Relaxed structures from a DFT study of the CsCl-type RhAl(110) / CsCl-type IrAl(110) junction

They can include metastable forms and reference structures, such as a clean host or a free molecule. Learned potentials proposed many of the starting structures, and made any amorphous part.

The stack (20 Al, 10 Ir and 10 Rh atoms), relaxed in r2SCAN under constraints:
40
Lattice="5.172 0 0 1.724 4.8762 0 0 0 33" pbc="T T F"
Rh 1.724 1.219 6.5
Al 4.31 1.219 6.5
Al 2.586 3.657 6.5
Rh 5.172 3.657 6.5
Rh 0 0 8.602
Al 2.586 0 8.602
Al 0.862 2.438 8.602
Rh 3.448 2.438 8.602
Rh 1.724 1.219 10.71
Al 4.31 1.219 10.683
Al 2.586 3.657 10.683
Rh 5.172 3.657 10.71
Rh 0 0 12.806
Al 2.586 0 12.794
Al 0.862 2.438 12.794
Rh 3.448 2.438 12.806
Rh 1.724 1.219 14.905
Al 4.31 1.219 14.889
Al 2.586 3.657 14.889
Rh 5.172 3.657 14.905
Ir 0 0 17.009
Al 2.586 0 17
Al 0.862 2.438 17
Ir 3.448 2.438 17.009
Ir 1.724 1.219 19.123
Al 4.31 1.219 19.124
Al 2.586 3.657 19.124
Ir 5.172 3.657 19.123
Ir 0.001 0.001 21.227
Ir 3.449 2.439 21.227
Al 2.587 0.001 21.263
Al 0.863 2.439 21.263
Ir 1.725 1.22 23.355
Al 4.311 1.22 23.355
Al 2.587 3.658 23.355
Ir 5.173 3.658 23.355
Ir 0.001 0.001 25.476
Al 2.587 0.001 25.476
Al 0.863 2.439 25.476
Ir 3.449 2.439 25.476

One of the parted halves (10 Al and 10 Rh atoms), relaxed in r2SCAN with the first 8 atoms held:
20
Lattice="5.172 0 0 1.724 4.8762 0 0 0 33" pbc="T T F"
Rh 1.724 1.219 6.5
Al 4.31 1.219 6.5
Al 2.586 3.657 6.5
Rh 5.172 3.657 6.5
Rh 0 0 8.602
Al 2.586 0 8.602
Al 0.862 2.438 8.602
Rh 3.448 2.438 8.602
Rh 1.726 1.221 10.693
Al 4.312 1.22 10.7
Al 2.588 3.659 10.7
Rh 5.174 3.659 10.694
Rh 0.005 0.003 12.761
Al 2.591 0.004 12.83
Al 0.868 2.442 12.83
Rh 3.453 2.441 12.761
Rh 1.729 1.223 14.814
Rh 5.178 3.661 14.814
Al 4.315 1.223 14.978
Al 2.592 3.661 14.978

One of the parted halves (10 Al and 10 Ir atoms), relaxed in r2SCAN with the first 8 atoms held:
20
Lattice="5.172 0 0 1.724 4.8762 0 0 0 33" pbc="T T F"
Ir 1.725 1.22 23.355
Al 4.311 1.22 23.355
Al 2.587 3.658 23.355
Ir 5.173 3.658 23.355
Ir 0.001 0.001 25.476
Al 2.587 0.001 25.476
Al 0.863 2.439 25.476
Ir 3.449 2.439 25.476
Al 2.589 0.002 16.875
Al 6.033 2.438 16.875
Ir 3.448 2.441 17.095
Ir 1.727 4.875 17.095
Al 4.311 1.22 19.083
Al 2.587 3.658 19.085
Ir 1.725 1.22 19.174
Ir 5.173 3.658 19.174
Ir 0.001 0.001 21.247
Al 2.587 0.001 21.242
Al 0.863 2.439 21.243
Ir 3.449 2.439 21.247
